Relaxed crystal structures

Tm5Re2O12 (C2/m), relaxed in PBE:
{"group": "C2/m", "cell": {"a": 12.269, "b": 5.609, "c": 7.437, "beta": 107.88}, "sites": [["Tm", "2a", 0, 0, 0], ["Tm", "4i", 0.3024, 0, 0.1407], ["Tm", "4i", 0.3142, 0, 0.6772], ["Re", "4h", 0, 0.2144, 0.5], ["O", "4i", 0.0023, 0, 0.2926], ["O", "4i", 0.4994, 0, 0.3201], ["O", "8j", 0.1536, 0.2521, 0.0727], ["O", "8j", 0.1668, 0.254, 0.5869]]}

LiReO3 (R3c), relaxed in PBE:
{"group": "R3c", "cell": {"a": 5.116, "c": 13.587}, "sites": [["Li", "6a", 0, 0, 0.29], ["Re", "6a", 0, 0, 0.0061], ["O", "18b", 0.0559, 0.3372, 0.0862]]}

WReO6 (Fm-3m), relaxed in PBE:
{"group": "Fm-3m", "cell": {"a": 7.599}, "sites": [["Re", "4a", 0, 0, 0], ["W", "4b", 0.5, 0.5, 0.5], ["O", "24e", 0.2478, 0, 0]]}

WO3 (Pm-3m), relaxed in PBE:
{"group": "Pm-3m", "cell": {"a": 3.826}, "sites": [["W", "1a", 0, 0, 0], ["O", "3d", 0.5, 0, 0]]}

La3Re2O10 (C2/m), relaxed in PBE:
{"group": "C2/m", "cell": {"a": 7.935, "b": 7.863, "c": 7.224, "beta": 114.82}, "sites": [["La", "2b", 0, 0.5, 0], ["La", "4h", 0, 0.2431, 0.5], ["Re", "4i", 0.1329, 0, 0.174], ["O", "4i", 0.1483, 0, 0.9082], ["O", "4i", 0.4035, 0, 0.2808], ["O", "4i", 0.1667, 0, 0.4676], ["O", "8j", 0.1324, 0.2365, 0.212]]}

Sr3Re2O9 (R-3m), relaxed in PBE:
{"group": "R-3m", "cell": {"a": 5.569, "c": 20.307}, "sites": [["Sr", "3a", 0, 0, 0], ["Sr", "6c", 0, 0, 0.2074], ["Re", "6c", 0, 0, 0.393], ["O", "9e", 0.5, 0, 0], ["O", "18h", 0.1639, 0.8361, 0.5601]]}

Sc5Re2O12 (C2/m), relaxed in PBE:
{"group": "C2/m", "cell": {"a": 11.596, "b": 5.49, "c": 7.293, "beta": 107.62}, "sites": [["Sc", "2a", 0, 0, 0], ["Sc", "4i", 0.2972, 0, 0.1418], ["Sc", "4i", 0.3164, 0, 0.7147], ["Re", "4h", 0, 0.2159, 0.5], ["O", "4i", 0.0207, 0, 0.2967], ["O", "4i", 0.5095, 0, 0.3199], ["O", "8j", 0.1478, 0.2522, 0.0556], ["O", "8j", 0.1744, 0.2501, 0.6193]]}

Ta2Re3O15 (R-3m), relaxed in PBE:
{"group": "R-3m", "cell": {"a": 5.419, "c": 33.242}, "sites": [["Re", "3a", 0, 0, 0], ["Re", "6c", 0, 0, 0.2], ["Ta", "6c", 0, 0, 0.3997], ["O", "18h", 0.1623, -0.1623, 0.0327], ["O", "18h", 0.5044, -0.5044, 0.102], ["O", "9d", 0.5, 0, 0.5]]}

ScRe2O6 (P21/c), relaxed in PBE:
{"group": "P2_1/c", "cell": {"a": 7.546, "b": 4.853, "c": 5.649, "beta": 97.95}, "sites": [["Sc", "2a", 0, 0, 0], ["Re", "4e", 0.3503, -0.009, 0.3706], ["O", "4e", 0.118, 0.3252, 0.8254], ["O", "4e", 0.4298, 0.2693, 0.1581], ["O", "4e", 0.2536, 0.7163, 0.5772]]}
